Relaxed structures: Fm-3m MnS(100) on P21/c La2SiO5(100)

2 cells of MnS(100) on 1 of La2SiO5(100), with [01-1] along [001]; the film is strained by +2.9% and −3.4% in the plane and +0.3% along its normal. The learned potential PET-MAD placed the film on the substrate, for up to three pairs of terminations. DFT then relaxed up to 6 Å on each side of the interface, with the rest of the substrate held and the rest of the film rigid, and the same atoms of each slab alone.

The interface (24 La, 28 Mn, 60 O, 28 S and 12 Si atoms), relaxed in r2SCAN+rVV10:
152
Lattice="7.0117 0 0 0 7.5015 0 0 0 56" pbc="T T F"
O 6.694 1.685 6.749
O 3.188 2.057 6.739
O 5.381 4.184 6.698
La 3.077 4.416 6.717
La 6.583 6.833 6.715
O 1.875 7.061 6.696
Si 2.995 0.573 7.328
Si 6.502 3.172 7.333
O 0.812 4.177 7.365
O 4.316 7.069 7.365
O 2.751 0.82 8.971
O 6.256 2.931 8.976
O 3.131 4.634 8.968
O 6.638 6.611 8.968
La 4.298 6.557 9.85
La 0.793 4.695 9.851
La 0.518 1.007 10.095
La 4.025 2.742 10.098
O 5.261 0.927 10.979
O 1.755 2.817 10.981
O 5.526 4.762 11.049
O 2.02 6.491 11.048
O 0.614 0.531 12.561
O 4.12 3.22 12.561
Si 5.333 4.335 12.612
Si 1.827 6.917 12.612
O 3.093 0.281 13.19
O 6.598 3.47 13.19
La 5.428 1.155 13.408
La 1.922 2.596 13.408
O 1.589 5.646 13.567
O 5.095 5.607 13.567
O 0.286 1.856 15.198
O 3.792 1.895 15.198
La 6.964 4.905 15.357
La 3.458 6.347 15.357
O 2.288 4.032 15.575
O 5.793 7.221 15.575
Si 0.047 0.585 16.153
Si 3.553 3.166 16.153
O 4.766 4.281 16.204
O 1.26 6.971 16.204
O 6.862 0.994 17.73
O 3.356 2.757 17.73
O 0.116 4.699 17.785
O 3.622 6.553 17.785
La 4.862 4.686 18.678
La 1.357 6.566 18.678
La 4.567 0.935 18.881
La 1.062 2.816 18.881
O 2.303 0.948 19.773
O 5.808 2.802 19.773
O 2.568 4.744 19.829
O 6.074 6.508 19.829
O 4.664 0.531 21.355
O 1.158 3.22 21.355
Si 2.371 4.335 21.406
Si 5.877 6.917 21.406
O 0.131 0.281 21.984
O 3.637 3.47 21.984
La 2.466 1.155 22.201
La 5.972 2.596 22.201
O 2.132 5.607 22.361
O 5.638 5.646 22.361
O 0.83 1.895 23.992
O 4.335 1.856 23.992
La 4.002 4.905 24.151
La 0.496 6.347 24.151
O 6.337 4.032 24.369
O 2.831 7.221 24.369
Si 4.097 0.585 24.947
Si 0.591 3.166 24.947
O 1.804 4.281 24.998
O 5.31 6.971 24.998
O 3.904 0.993 26.526
O 0.398 2.758 26.526
O 4.18 4.675 26.567
O 0.673 6.576 26.567
La 1.891 4.715 27.445
La 5.397 6.536 27.445
La 1.627 0.924 27.721
La 5.133 2.826 27.723
O 6.35 0.901 28.552
O 2.843 2.849 28.553
O 6.662 4.781 28.676
O 3.154 6.471 28.674
O 1.645 0.407 30.164
O 5.149 3.346 30.164
Si 6.498 4.295 30.257
Si 2.993 6.957 30.255
O 4.125 0.579 30.605
O 0.617 3.17 30.608
La 6.44 0.824 30.875
La 2.933 2.925 30.875
O 2.965 5.642 31.212
O 6.473 5.611 31.213
Mn 6.668 5.516 33.256
Mn 3.163 5.739 33.253
S 1.416 0.182 33.507
S 4.922 3.573 33.508
S 5.018 0.002 33.651
S 1.514 3.753 33.651
Mn 3.226 1.781 34.013
Mn 6.733 1.975 34.012
Mn 1.532 3.822 36.226
Mn 4.979 3.81 36.184
S 6.761 5.603 36.181
S 3.256 5.653 36.182
Mn 1.473 7.447 36.184
Mn 5.038 7.435 36.226
S 3.241 1.861 36.356
S 6.747 1.893 36.356
S 1.499 0.002 38.835
S 5.005 0.002 38.835
Mn 3.252 1.878 38.835
Mn 6.758 1.878 38.835
S 1.499 3.753 38.835
S 5.005 3.753 38.835
Mn 3.252 5.628 38.835
Mn 6.758 5.628 38.835
Mn 1.514 0.002 41.415
Mn 5.02 0.002 41.415
S 3.267 1.878 41.415
S 6.773 1.878 41.415
Mn 1.514 3.753 41.415
Mn 5.02 3.753 41.415
S 3.267 5.628 41.415
S 6.773 5.628 41.415
S 1.529 0.002 43.995
S 5.035 0.002 43.995
Mn 3.282 1.878 43.995
Mn 6.788 1.878 43.995
S 1.529 3.753 43.995
S 5.035 3.753 43.995
Mn 3.282 5.628 43.995
Mn 6.788 5.628 43.995
S 3.281 1.874 46.568
S 6.787 1.874 46.57
S 3.281 5.625 46.568
S 6.787 5.625 46.57
Mn 1.529 0.001 46.655
Mn 5.034 0.001 46.654
Mn 1.529 3.751 46.655
Mn 5.034 3.752 46.654
Mn 3.284 1.877 49.085
Mn 6.79 1.877 49.087
Mn 3.284 5.628 49.085
Mn 6.79 5.628 49.087
S 1.528 3.749 49.274
S 5.037 3.749 49.274
S 1.528 7.5 49.274
S 5.037 7.5 49.274

The strained slab of Fm-3m MnS(100) alone (28 Mn and 28 S atoms), relaxed in r2SCAN+rVV10:
56
Lattice="7.0117 0 0 0 7.5015 0 0 0 28.8" pbc="T T F"
S 1.466 0.003 6.567
S 4.972 0.003 6.567
S 1.466 3.753 6.567
S 4.972 3.753 6.567
Mn 3.192 1.879 6.775
Mn 6.698 1.879 6.775
Mn 3.192 5.629 6.775
Mn 6.698 5.629 6.775
Mn 1.512 0.004 9.155
Mn 5.018 0.004 9.155
Mn 1.512 3.754 9.155
Mn 5.018 3.754 9.155
S 3.251 1.879 9.253
S 6.757 1.879 9.253
S 3.251 5.63 9.253
S 6.757 5.63 9.253
S 1.481 0.005 11.819
S 4.987 0.005 11.819
Mn 3.234 1.88 11.819
Mn 6.74 1.88 11.819
S 1.481 3.756 11.819
S 4.987 3.756 11.819
Mn 3.234 5.631 11.819
Mn 6.74 5.631 11.819
Mn 1.496 0.005 14.399
Mn 5.002 0.005 14.399
S 3.249 1.88 14.399
S 6.755 1.88 14.399
Mn 1.496 3.756 14.399
Mn 5.002 3.756 14.399
S 3.249 5.631 14.399
S 6.755 5.631 14.399
S 1.512 0.005 16.98
S 5.017 0.005 16.98
Mn 3.264 1.88 16.98
Mn 6.77 1.88 16.98
S 1.512 3.756 16.98
S 5.017 3.756 16.98
Mn 3.264 5.631 16.98
Mn 6.77 5.631 16.98
Mn 1.511 0.004 19.639
Mn 5.016 0.004 19.639
S 3.264 1.877 19.553
S 6.769 1.877 19.555
Mn 1.511 3.754 19.639
Mn 5.016 3.754 19.639
S 3.264 5.628 19.553
S 6.769 5.628 19.555
Mn 3.266 1.879 22.07
Mn 6.772 1.88 22.072
Mn 3.266 5.63 22.07
Mn 6.772 5.631 22.072
S 1.51 0.001 22.259
S 5.019 0.001 22.258
S 1.51 3.752 22.259
S 5.019 3.752 22.258
